Relaxed structures from a DFT study of interstitial Cu in Cu3Al (Pmmn)

They can include metastable forms and reference structures, such as a clean host or a free molecule. Learned potentials proposed many of the starting structures, and made any amorphous part.

A periodic cell (Al32Cu97), relaxed in r2SCAN:
129
Lattice="8.3747 0 8.9542 8.3747 0 -8.9542 8.3747 10.2772 0" pbc="T T T"
Al 10.788 2.567 -7.795
Al 14.639 7.689 -7.456
Cu 9.004 2.565 -6.47
Cu 12.569 2.567 -5.998
Al 12.57 5.125 -5.993
Cu 12.534 7.658 -5.974
Cu 16.742 7.734 -5.973
Al 8.308 0.107 -5.934
Cu 5.957 0.922 -5.16
Cu 14.653 3.846 -5.224
Cu 10.435 6.374 -5.211
Cu 14.647 6.373 -5.212
Cu 14.654 8.855 -5.209
Cu 18.81 9.036 -5.211
Cu 10.521 1.262 -5.14
Cu 10.52 3.871 -5.14
Cu 7.422 2.568 -5.017
Cu 12.559 6.426 -3.752
Cu 16.724 6.441 -3.752
Cu 12.574 8.997 -3.774
Cu 12.582 1.29 -3.74
Cu 12.582 3.843 -3.74
Cu 16.752 8.967 -3.734
Cu 8.49 1.182 -3.549
Cu 8.49 3.952 -3.547
Al 14.651 2.567 -2.969
Cu 14.644 5.123 -2.985
Al 10.47 7.719 -2.979
Al 14.648 7.683 -2.959
Al 18.845 7.692 -2.979
Al 6.217 2.567 -2.931
Al 10.528 2.567 -2.926
Cu 10.515 5.179 -2.938
Cu 14.675 10.239 -2.946
Cu 18.889 10.232 -2.938
Al 12.577 0.002 -1.482
Cu 4.162 2.567 -1.452
Cu 12.579 2.567 -1.462
Cu 16.741 2.567 -1.538
Al 12.577 5.132 -1.482
Al 16.728 5.149 -1.543
Cu 8.368 7.721 -1.477
Cu 12.557 7.707 -1.507
Cu 16.742 7.69 -1.477
Cu 20.932 7.704 -1.507
Al 12.568 10.248 -1.525
Cu 8.396 2.567 -1.447
Al 8.391 5.184 -1.423
Al 16.766 10.227 -1.423
Cu 2.097 1.229 -0.846
Cu 6.313 1.272 -0.751
Cu 6.313 3.862 -0.751
Cu 18.846 3.905 -0.846
Cu 10.485 1.268 -0.722
Cu 14.653 1.289 -0.708
Cu 14.653 3.845 -0.708
Cu 10.485 3.865 -0.722
Cu 6.269 6.426 -0.719
Cu 14.651 6.41 -0.724
Cu 18.825 6.405 -0.721
Cu 10.476 6.453 -0.728
Cu 10.451 9.006 -0.721
Cu 14.644 8.986 -0.719
Cu 18.85 8.958 -0.728
Cu 23.025 9.002 -0.724
Cu 16.748 1.25 0.612
Cu 16.749 3.883 0.613
Cu 4.298 1.213 0.694
Cu 8.381 1.284 0.749
Cu 8.381 3.849 0.749
Cu 4.298 3.921 0.694
Cu 20.914 6.427 0.726
Cu 8.374 6.468 0.749
Cu 12.549 6.454 0.715
Cu 16.749 8.943 0.748
Cu 12.539 8.984 0.726
Cu 20.924 8.957 0.715
Cu 12.58 1.293 0.767
Cu 12.581 3.841 0.767
Cu 16.735 6.394 0.76
Cu 8.361 9.017 0.76
Cu 2.07 0.076 1.51
Al 6.302 2.567 1.487
Al 10.476 2.567 1.496
Cu 6.313 5.145 1.484
Cu 18.819 5.058 1.51
Cu 10.428 5.152 1.455
Cu 14.625 5.163 1.496
Al 10.457 7.739 1.509
Al 14.639 7.723 1.498
Al 18.832 7.672 1.509
Cu 23 10.248 1.496
Cu 14.688 10.266 1.484
Cu 18.803 10.259 1.456
Al 14.728 2.567 1.606
Al 12.414 5.231 2.916
Al 20.789 10.18 2.917
Al 4.195 0.009 2.961
Cu 8.372 2.567 2.976
Cu 12.554 2.567 3.022
Al 16.683 5.026 3.021
Al 8.367 5.15 2.974
Cu 16.742 7.677 2.982
Cu 12.534 7.753 2.98
Al 16.742 10.261 2.974
Cu 6.278 1.288 3.73
Cu 10.441 1.271 3.717
Cu 10.441 3.863 3.717
Cu 10.423 6.459 3.743
Cu 14.654 6.557 3.745
Cu 14.647 9.039 3.742
Cu 18.798 8.952 3.743
Cu 14.33 4.213 3.794
Cu 8.352 1.28 5.185
Cu 8.352 3.854 5.186
Cu 12.574 6.414 5.18
Cu 16.752 6.444 5.22
Cu 12.559 8.985 5.202
Cu 16.724 8.97 5.202
Cu 12.462 1.288 5.267
Cu 12.462 3.845 5.268
Al 10.414 2.567 5.936
Cu 10.435 5.166 5.93
Cu 18.81 10.245 5.93
Cu 6.27 0.011 5.969
Cu 14.675 5.172 6.008
Al 14.648 7.728 5.995
Al 12.568 5.163 7.429
Al 16.728 10.262 7.411

A periodic cell (Al32Cu97), relaxed in r2SCAN:
129
Lattice="8.3747 0 8.9542 8.3747 0 -8.9542 8.3747 10.2772 0" pbc="T T T"
Al 10.786 2.561 -7.795
Al 14.637 7.683 -7.456
Cu 9.002 2.561 -6.47
Cu 12.567 2.561 -5.998
Al 12.568 5.119 -5.993
Cu 12.532 7.653 -5.974
Cu 16.741 7.728 -5.973
Al 8.306 0.101 -5.934
Cu 5.955 0.917 -5.16
Cu 14.651 3.84 -5.224
Cu 10.433 6.369 -5.211
Cu 14.645 6.367 -5.212
Cu 14.652 8.849 -5.209
Cu 18.808 9.031 -5.211
Cu 10.518 1.257 -5.14
Cu 10.518 3.866 -5.14
Cu 7.42 2.562 -5.017
Cu 12.558 6.42 -3.752
Cu 16.723 6.435 -3.752
Cu 12.572 8.991 -3.774
Cu 12.58 1.284 -3.74
Cu 12.58 3.838 -3.74
Cu 16.75 8.961 -3.734
Cu 8.488 1.176 -3.548
Cu 8.488 3.946 -3.547
Al 14.649 2.561 -2.969
Cu 14.643 5.117 -2.985
Al 10.468 7.713 -2.979
Al 14.646 7.677 -2.959
Al 18.843 7.686 -2.979
Al 6.216 2.561 -2.931
Al 10.526 2.561 -2.926
Cu 10.513 5.173 -2.938
Cu 14.673 10.233 -2.946
Cu 18.887 10.227 -2.938
Cu 4.16 2.561 -1.451
Cu 12.577 2.561 -1.462
Cu 16.74 2.561 -1.538
Al 12.575 5.126 -1.482
Al 16.727 5.144 -1.543
Cu 8.366 7.715 -1.477
Cu 12.555 7.701 -1.507
Cu 16.741 7.684 -1.477
Cu 20.93 7.699 -1.507
Al 12.566 10.242 -1.525
Al 20.95 10.274 -1.482
Cu 8.394 2.561 -1.447
Al 8.389 5.178 -1.423
Al 16.764 10.222 -1.423
Cu 2.095 1.223 -0.846
Cu 6.312 1.266 -0.751
Cu 6.312 3.856 -0.751
Cu 18.845 3.899 -0.846
Cu 10.483 1.262 -0.722
Cu 14.651 1.283 -0.708
Cu 14.651 3.839 -0.708
Cu 10.483 3.86 -0.722
Cu 6.267 6.42 -0.719
Cu 10.474 6.448 -0.728
Cu 14.649 6.404 -0.724
Cu 18.823 6.399 -0.721
Cu 10.449 9 -0.721
Cu 14.642 8.98 -0.719
Cu 18.848 8.952 -0.728
Cu 23.023 8.996 -0.724
Cu 16.747 1.244 0.612
Cu 16.747 3.878 0.613
Cu 4.296 1.207 0.694
Cu 8.379 1.279 0.749
Cu 8.379 3.843 0.749
Cu 4.296 3.915 0.694
Cu 12.547 6.448 0.715
Cu 20.912 6.421 0.726
Cu 8.372 6.462 0.749
Cu 16.747 8.938 0.748
Cu 12.537 8.979 0.726
Cu 20.922 8.952 0.715
Cu 12.579 1.287 0.767
Cu 12.579 3.835 0.767
Cu 16.733 6.388 0.76
Cu 8.359 9.011 0.76
Cu 2.068 0.071 1.51
Al 6.3 2.561 1.487
Al 10.474 2.561 1.496
Cu 6.311 5.14 1.484
Cu 10.426 5.146 1.456
Cu 18.818 5.052 1.51
Cu 14.623 5.157 1.496
Al 10.455 7.733 1.509
Al 14.637 7.717 1.498
Al 18.83 7.666 1.509
Cu 22.998 10.243 1.496
Cu 14.686 10.26 1.484
Cu 18.801 10.254 1.456
Al 14.727 2.561 1.606
Al 12.412 5.225 2.916
Al 20.788 10.175 2.917
Al 4.193 0.003 2.961
Cu 8.37 2.561 2.976
Cu 12.552 2.561 3.022
Al 16.681 5.021 3.021
Al 8.366 5.144 2.974
Cu 12.532 7.747 2.98
Cu 16.741 7.671 2.981
Al 16.74 10.256 2.974
Cu 6.277 1.282 3.73
Cu 10.439 1.265 3.717
Cu 10.439 3.857 3.717
Cu 10.421 6.453 3.743
Cu 14.652 6.551 3.744
Cu 18.796 8.946 3.743
Cu 14.645 9.033 3.742
Cu 14.328 4.207 3.794
Cu 8.35 1.274 5.185
Cu 8.35 3.848 5.186
Cu 12.572 6.408 5.18
Cu 16.75 6.438 5.22
Cu 12.558 8.979 5.202
Cu 16.723 8.964 5.202
Cu 12.461 1.283 5.268
Cu 12.46 3.84 5.268
Al 10.412 2.561 5.936
Cu 10.433 5.16 5.93
Cu 18.808 10.239 5.93
Cu 6.268 0.005 5.969
Cu 14.674 5.166 6.008
Al 14.646 7.722 5.995
Al 12.566 5.157 7.429
Al 16.727 10.256 7.411

A periodic cell (Al32Cu97), relaxed in r2SCAN:
129
Lattice="8.3747 0 8.9542 8.3747 0 -8.9542 8.3747 10.2772 0" pbc="T T T"
Al 14.66 7.675 -7.452
Al 10.494 2.624 -7.288
Cu 12.577 2.559 -5.963
Al 12.551 5.131 -5.993
Cu 12.566 7.692 -5.991
Cu 16.754 7.71 -5.963
Cu 8.396 2.641 -5.741
Al 16.785 10.192 -5.745
Cu 6.28 1.284 -5.264
Cu 14.637 3.853 -5.231
Cu 10.464 6.412 -5.212
Cu 14.647 6.399 -5.196
Cu 14.645 8.95 -5.186
Cu 10.502 1.284 -5.134
Cu 10.489 3.899 -5.142
Cu 18.877 8.963 -5.146
Cu 12.558 6.41 -3.755
Cu 12.564 8.934 -3.772
Cu 8.425 1.291 -3.651
Cu 12.574 1.291 -3.714
Cu 12.574 3.845 -3.731
Cu 8.396 3.908 -3.659
Cu 16.747 6.416 -3.737
Cu 16.77 8.925 -3.661
Cu 6.36 0 -3.049
Al 6.357 2.572 -3.034
Al 14.638 2.564 -2.978
Cu 14.655 5.129 -2.974
Cu 10.484 5.174 -2.96
Al 10.458 7.716 -2.972
Al 18.861 7.678 -2.954
Cu 18.862 10.262 -2.955
Al 10.492 2.59 -2.942
Al 14.65 7.691 -2.949
Cu 16.728 2.594 -1.638
Al 12.792 10.11 -1.563
Al 12.582 0.011 -1.464
Cu 2.659 1.292 -1.467
Cu 8.393 2.583 -1.452
Cu 12.581 2.564 -1.455
Cu 4.417 2.728 -1.548
Al 12.565 5.133 -1.498
Al 16.758 5.098 -1.485
Al 8.393 5.19 -1.475
Cu 8.391 7.743 -1.467
Cu 12.548 7.665 -1.487
Cu 16.771 7.659 -1.47
Cu 20.94 7.712 -1.483
Al 16.771 10.261 -1.462
Cu 6.315 1.273 -0.756
Cu 18.864 3.72 -0.753
Cu 10.471 1.28 -0.739
Cu 14.717 1.281 -0.65
Cu 6.346 3.905 -0.725
Cu 10.46 3.885 -0.74
Cu 14.649 3.857 -0.714
Cu 6.285 6.44 -0.725
Cu 14.656 6.402 -0.731
Cu 18.843 6.362 -0.732
Cu 10.473 6.47 -0.726
Cu 14.732 8.947 -0.718
Cu 18.843 8.972 -0.743
Cu 23.023 9.003 -0.717
Cu 10.488 9.149 -0.736
Cu 1.09 1.283 -0.004
Cu 4.103 1.288 0.643
Cu 8.367 1.29 0.743
Cu 16.734 3.701 0.735
Cu 4.193 3.846 0.722
Cu 8.371 3.874 0.747
Cu 12.49 3.895 0.725
Cu 12.56 6.441 0.735
Cu 16.741 6.377 0.728
Cu 20.931 6.409 0.729
Cu 8.372 6.484 0.734
Cu 20.875 8.947 0.731
Cu 12.568 8.987 0.719
Cu 16.756 8.962 0.745
Cu 12.524 1.296 0.761
Cu 8.36 9.121 0.751
Cu 16.215 1.278 1.408
Cu 6.255 0.006 1.458
Al 6.255 2.557 1.467
Al 10.444 2.586 1.463
Cu 6.275 5.137 1.488
Cu 18.825 5.107 1.468
Cu 10.444 5.187 1.47
Cu 14.667 5.175 1.491
Al 10.459 7.744 1.487
Al 14.65 7.71 1.503
Al 18.824 7.657 1.476
Cu 18.822 10.263 1.454
Al 14.437 2.723 1.568
Cu 22.812 10.132 1.553
Cu 10.488 10.242 1.657
Al 16.721 10.256 2.948
Al 4.203 0.007 2.984
Cu 8.352 2.585 2.96
Cu 12.482 2.57 3.05
Al 16.757 5.128 2.974
Al 8.352 5.171 2.957
Al 12.564 5.158 2.953
Cu 12.559 7.72 2.978
Cu 16.73 7.671 2.964
Al 20.861 10.274 3.034
Cu 10.415 1.278 3.648
Cu 6.266 1.279 3.718
Cu 10.444 3.927 3.657
Cu 10.466 6.433 3.74
Cu 18.817 8.935 3.655
Cu 14.64 9.002 3.734
Cu 14.648 3.912 3.773
Cu 14.656 6.436 3.758
Cu 8.334 1.285 5.141
Cu 16.72 8.947 5.149
Cu 8.332 3.886 5.152
Cu 12.568 3.898 5.188
Cu 12.567 6.449 5.199
Cu 16.75 6.434 5.214
Cu 12.577 8.994 5.234
Cu 12.557 1.285 5.267
Al 10.417 2.666 5.73
Cu 18.806 10.196 5.727
Cu 6.263 0.01 5.967
Cu 10.46 5.14 5.965
Cu 14.649 5.152 5.994
Al 14.662 7.713 5.997
Al 16.718 10.232 7.306
Al 12.556 5.177 7.455

A periodic cell (Al32Cu97), relaxed in r2SCAN:
129
Lattice="8.3747 0 8.9542 8.3747 0 -8.9542 8.3747 10.2772 0" pbc="T T T"
Al 10.402 2.465 -7.492
Al 14.509 7.619 -7.388
Al 8.448 0.005 -6.078
Cu 12.538 2.495 -5.981
Cu 8.344 2.6 -5.968
Al 12.551 5.11 -5.98
Cu 16.719 7.687 -5.968
Cu 12.522 7.697 -5.927
Cu 6.3 1.279 -5.238
Cu 10.454 3.832 -5.231
Cu 14.633 3.865 -5.197
Cu 10.468 6.381 -5.22
Cu 14.643 6.396 -5.186
Cu 14.674 9.008 -5.239
Cu 10.467 1.322 -5.082
Cu 18.842 8.966 -5.083
Cu 8.372 1.283 -3.763
Cu 12.544 3.843 -3.75
Cu 16.747 9.004 -3.763
Cu 8.37 3.848 -3.747
Cu 12.569 6.395 -3.743
Cu 16.744 6.44 -3.747
Cu 12.579 8.984 -3.75
Cu 12.565 1.343 -3.624
Cu 6.298 0.005 -3.009
Al 6.296 2.57 -2.989
Cu 10.462 5.128 -2.994
Cu 14.651 5.143 -2.964
Al 10.485 7.665 -3.049
Al 14.671 7.718 -2.989
Cu 10.46 0.005 -2.932
Al 10.447 2.588 -2.928
Al 14.661 2.601 -2.946
Al 18.822 7.7 -2.928
Al 4.247 0.005 -1.545
Al 8.37 0.005 -1.502
Al 12.507 0.005 -1.453
Cu 4.234 2.617 -1.533
Cu 8.363 2.561 -1.486
Cu 16.769 2.61 -1.525
Al 8.367 5.121 -1.512
Al 12.564 5.13 -1.492
Al 16.741 5.166 -1.512
Cu 8.394 7.677 -1.525
Cu 12.608 7.67 -1.533
Cu 16.738 7.726 -1.486
Cu 12.529 2.604 -1.446
Cu 20.903 7.683 -1.447
Cu 2.209 1.391 -0.925
Cu 10.583 8.896 -0.925
Cu 14.556 1.284 -0.784
Cu 22.93 9.003 -0.784
Cu 6.301 1.282 -0.731
Cu 10.446 1.292 -0.702
Cu 6.278 3.864 -0.719
Cu 10.443 3.879 -0.719
Cu 14.667 3.852 -0.698
Cu 18.846 3.882 -0.737
Cu 6.293 6.435 -0.697
Cu 10.471 6.405 -0.737
Cu 14.653 6.423 -0.719
Cu 18.818 6.408 -0.719
Cu 14.675 9.006 -0.731
Cu 18.82 8.995 -0.702
Cu 1.147 0.004 0.546
Cu 4.239 1.31 0.668
Cu 16.426 1.647 0.689
Cu 4.154 3.813 0.74
Cu 8.366 3.812 0.741
Cu 12.518 3.898 0.741
Cu 16.748 3.993 0.738
Cu 8.373 6.294 0.738
Cu 20.892 6.39 0.74
Cu 12.529 6.475 0.74
Cu 16.741 6.476 0.741
Cu 8.05 8.64 0.689
Cu 12.613 8.978 0.668
Cu 8.372 1.284 0.753
Cu 12.535 1.302 0.766
Cu 16.746 9.004 0.753
Cu 20.909 8.986 0.766
Cu 6.288 0.005 1.527
Cu 10.465 0.005 1.506
Cu 14.647 0.005 1.461
Al 6.289 2.563 1.522
Al 10.461 2.588 1.509
Cu 6.253 5.097 1.503
Cu 18.836 5.115 1.501
Cu 10.461 5.173 1.501
Cu 14.627 5.191 1.503
Al 14.663 7.724 1.522
Al 18.836 7.699 1.509
Al 10.402 7.824 1.463
Al 14.509 2.668 1.566
Cu 2.725 0.006 2.002
Al 8.396 0.005 2.996
Al 12.569 0.005 2.987
Cu 8.407 2.584 2.999
Cu 12.522 2.59 3.027
Al 8.358 5.127 2.984
Al 12.551 5.178 2.974
Al 16.733 5.16 2.984
Cu 16.782 7.704 2.999
Cu 12.539 7.792 2.973
Al 4.509 0.005 3.327
Cu 10.475 1.288 3.734
Cu 10.468 3.907 3.734
Cu 10.455 6.456 3.723
Cu 18.849 9 3.734
Cu 6.393 1.36 3.79
Cu 14.643 3.892 3.768
Cu 14.633 6.422 3.757
Cu 14.767 8.928 3.789
Cu 8.407 1.3 5.234
Cu 12.579 1.304 5.204
Cu 8.363 3.864 5.202
Cu 12.569 3.892 5.211
Cu 12.544 6.444 5.204
Cu 16.737 6.423 5.202
Cu 16.782 8.987 5.234
Cu 12.566 8.944 5.33
Cu 6.256 0.005 5.935
Cu 10.49 0.005 5.929
Al 10.485 2.622 5.905
Cu 14.651 5.145 5.99
Cu 10.462 5.159 5.96
Al 14.661 7.686 6.008
Al 8.312 0.005 7.415
Al 12.564 5.157 7.462

A periodic cell (Al32Cu97), relaxed in r2SCAN:
129
Lattice="8.3747 0 8.9542 8.3747 0 -8.9542 8.3747 10.2772 0" pbc="T T T"
Al 10.52 2.456 -7.488
Al 14.633 7.718 -7.428
Cu 18.197 10.273 -6.946
Cu 8.383 2.488 -5.977
Cu 12.577 2.593 -5.964
Al 12.563 5.153 -5.966
Cu 12.514 7.697 -5.951
Cu 16.757 7.785 -5.977
Al 16.41 10.275 -5.625
Cu 6.153 1.353 -5.16
Cu 10.467 3.824 -5.228
Cu 14.653 3.885 -5.183
Cu 10.453 6.374 -5.217
Cu 14.663 6.415 -5.193
Cu 14.528 8.921 -5.16
Cu 10.453 1.315 -5.079
Cu 18.828 8.957 -5.077
Cu 12.549 1.276 -3.76
Cu 8.377 3.836 -3.747
Cu 12.552 3.841 -3.743
Cu 12.558 6.416 -3.748
Cu 16.751 6.437 -3.746
Cu 12.513 8.98 -3.716
Cu 8.355 1.336 -3.621
Cu 16.73 8.937 -3.621
Al 14.625 2.563 -2.986
Cu 10.46 5.121 -2.991
Cu 14.645 5.137 -2.961
Al 10.436 7.657 -3.045
Cu 14.665 10.275 -3.015
Al 6.259 2.595 -2.942
Al 10.474 2.58 -2.924
Al 14.634 7.679 -2.942
Al 18.849 7.692 -2.924
Cu 18.835 10.275 -2.929
Cu 4.152 2.603 -1.521
Cu 12.558 2.554 -1.482
Cu 16.687 2.61 -1.529
Al 8.357 5.124 -1.489
Al 12.555 5.115 -1.508
Al 16.732 5.15 -1.488
Cu 8.312 7.663 -1.529
Cu 12.527 7.671 -1.521
Cu 20.933 7.719 -1.482
Al 12.609 10.276 -1.535
Al 20.926 10.276 -1.498
Cu 8.393 2.598 -1.443
Cu 16.767 7.676 -1.443
Al 16.789 10.275 -1.45
Cu 10.337 8.889 -0.922
Cu 6.366 1.277 -0.781
Cu 14.74 8.997 -0.781
Cu 10.476 1.285 -0.699
Cu 14.621 1.275 -0.727
Cu 6.254 3.846 -0.694
Cu 10.478 3.872 -0.716
Cu 14.643 3.857 -0.716
Cu 18.825 3.875 -0.734
Cu 6.268 6.417 -0.716
Cu 10.45 6.398 -0.734
Cu 14.629 6.428 -0.694
Cu 18.853 6.401 -0.715
Cu 18.85 8.988 -0.699
Cu 22.995 8.999 -0.728
Cu 3.023 0 0.548
Cu 16.684 1.301 0.673
Cu 4.497 1.64 0.693
Cu 12.556 3.805 0.745
Cu 16.768 3.805 0.744
Cu 8.404 3.891 0.744
Cu 4.174 3.986 0.742
Cu 12.549 6.288 0.742
Cu 16.779 6.382 0.744
Cu 8.393 6.468 0.744
Cu 20.93 6.469 0.745
Cu 12.87 8.635 0.693
Cu 8.308 8.971 0.672
Cu 8.387 1.294 0.77
Cu 12.549 1.277 0.756
Cu 16.761 8.979 0.77
Cu 20.924 8.996 0.756
Al 10.46 2.582 1.512
Al 14.633 2.556 1.526
Cu 14.669 5.09 1.506
Cu 18.835 5.107 1.505
Cu 6.294 5.184 1.506
Cu 10.46 5.166 1.505
Al 18.834 7.692 1.512
Al 10.52 7.816 1.466
Cu 14.649 10.276 1.464
Cu 18.831 10.275 1.51
Cu 23.007 10.276 1.53
Al 6.413 2.662 1.569
Al 14.786 7.612 1.568
Al 12.471 10.275 2.878
Cu 8.399 2.583 3.031
Cu 12.514 2.577 3.003
Al 12.563 5.12 2.988
Al 16.745 5.102 2.978
Al 8.371 5.171 2.978
Cu 12.577 7.68 2.99
Cu 16.773 7.69 3.03
Al 16.726 10.275 2.991
Al 20.9 10.275 3.001
Cu 6.246 1.272 3.719
Cu 10.446 1.28 3.737
Cu 10.453 3.9 3.737
Cu 10.467 6.448 3.727
Cu 14.621 9.001 3.719
Cu 18.82 8.992 3.737
Cu 14.663 3.858 3.761
Cu 14.653 6.389 3.771
Cu 8.342 1.297 5.208
Cu 12.513 1.293 5.238
Cu 8.352 3.885 5.214
Cu 12.558 3.857 5.206
Cu 12.552 6.433 5.21
Cu 16.726 6.389 5.214
Cu 12.55 8.997 5.195
Cu 16.717 8.976 5.208
Al 10.436 2.616 5.908
Cu 14.623 10.275 5.948
Cu 18.806 10.275 5.933
Cu 14.645 5.136 5.993
Cu 10.46 5.152 5.963
Al 14.625 7.71 5.968
Al 12.555 5.159 7.446
Al 16.674 10.275 7.413
Cu 10.337 1.385 8.031

A periodic cell (Al32Cu97), relaxed in r2SCAN:
129
Lattice="8.3747 0 8.9542 8.3747 0 -8.9542 8.3747 10.2772 0" pbc="T T T"
Al 14.654 7.715 -7.454
Al 10.401 2.563 -7.407
Cu 12.551 7.717 -5.952
Cu 16.741 7.703 -5.982
Al 16.751 10.244 -6
Cu 8.345 2.563 -5.927
Cu 12.579 2.563 -5.922
Al 12.575 5.18 -5.898
Cu 6.281 1.225 -5.322
Cu 10.497 1.268 -5.226
Cu 10.497 3.858 -5.226
Cu 14.669 3.861 -5.197
Cu 10.453 6.422 -5.194
Cu 14.659 6.45 -5.203
Cu 14.634 9.002 -5.196
Cu 18.827 8.981 -5.194
Cu 8.482 1.209 -3.782
Cu 8.482 3.917 -3.782
Cu 16.733 6.45 -3.76
Cu 12.565 1.281 -3.726
Cu 12.565 3.845 -3.726
Cu 12.558 6.464 -3.727
Cu 12.544 9.013 -3.715
Cu 16.723 8.98 -3.749
Al 6.598 2.563 -3.318
Cu 6.254 0.073 -2.965
Al 10.486 2.563 -2.989
Al 14.659 2.563 -2.979
Cu 10.497 5.141 -2.992
Cu 14.612 5.148 -3.02
Al 10.448 7.685 -2.977
Al 14.641 7.735 -2.966
Al 18.823 7.718 -2.976
Cu 18.872 10.262 -2.992
Cu 4.814 2.563 -1.992
Al 16.598 5.227 -1.559
Al 8.379 0.005 -1.514
Al 4.117 0.104 -1.455
Cu 8.378 2.563 -1.519
Cu 12.555 2.563 -1.499
Cu 16.737 2.563 -1.453
Al 8.379 5.121 -1.514
Al 12.551 5.146 -1.501
Cu 8.342 7.655 -1.495
Cu 12.551 7.73 -1.494
Cu 16.717 7.749 -1.495
Cu 20.926 7.673 -1.494
Al 20.926 10.257 -1.501
Cu 14.624 1.267 -0.758
Cu 14.624 3.859 -0.758
Cu 1.765 0.92 -0.681
Cu 6.329 1.258 -0.661
Cu 10.462 1.284 -0.745
Cu 10.462 3.842 -0.745
Cu 6.329 3.868 -0.661
Cu 18.514 4.206 -0.682
Cu 6.244 6.371 -0.733
Cu 10.456 6.369 -0.733
Cu 14.607 6.455 -0.733
Cu 18.838 6.552 -0.731
Cu 10.463 8.851 -0.73
Cu 22.982 8.948 -0.732
Cu 14.618 9.033 -0.732
Cu 18.83 9.034 -0.733
Cu 3.234 2.563 -0.538
Cu 8.391 1.286 0.739
Cu 12.536 1.276 0.71
Cu 8.391 3.839 0.739
Cu 12.536 3.85 0.71
Cu 8.368 6.422 0.727
Cu 12.533 6.437 0.727
Cu 16.757 6.41 0.705
Cu 20.936 6.44 0.745
Cu 8.382 8.993 0.705
Cu 12.561 8.963 0.745
Cu 16.743 8.981 0.727
Cu 20.908 8.966 0.727
Cu 16.646 1.284 0.792
Cu 16.646 3.841 0.792
Cu 4.299 1.177 0.932
Cu 4.299 3.949 0.932
Cu 10.453 0.007 1.494
Al 10.46 2.563 1.51
Al 14.597 2.563 1.461
Cu 10.453 5.119 1.494
Cu 6.324 5.175 1.541
Cu 14.618 5.162 1.454
Cu 18.859 5.168 1.532
Al 10.457 7.679 1.52
Al 14.654 7.688 1.5
Al 18.831 7.724 1.52
Cu 10.484 10.235 1.533
Cu 14.698 10.228 1.541
Cu 22.993 10.241 1.455
Al 6.337 2.563 1.553
Cu 12.55 2.563 2.94
Al 12.537 5.146 2.936
Al 20.912 10.258 2.936
Cu 8.388 2.563 3.017
Al 8.386 5.128 2.997
Al 16.751 5.159 2.954
Cu 12.551 7.686 3.002
Cu 16.741 7.701 2.972
Al 16.761 10.275 2.997
Al 12.575 10.223 3.056
Cu 14.655 3.901 3.632
Cu 6.294 1.264 3.757
Cu 10.462 1.285 3.771
Cu 10.462 3.841 3.771
Cu 10.46 6.405 3.755
Cu 14.634 6.401 3.758
Cu 14.659 8.954 3.751
Cu 18.834 8.998 3.755
Cu 12.557 1.246 5.091
Cu 12.558 3.88 5.091
Cu 8.39 1.289 5.246
Cu 8.39 3.837 5.246
Cu 12.544 6.39 5.239
Cu 16.723 6.423 5.205
Cu 12.558 8.939 5.228
Cu 16.733 8.954 5.194
Cu 14.612 10.255 5.935
Cu 14.629 5.053 5.989
Cu 10.434 5.159 5.975
Al 14.64 7.668 5.988
Cu 18.809 10.245 5.975
Al 10.538 2.563 6.086
Al 16.599 10.176 7.396
Al 12.492 5.022 7.499
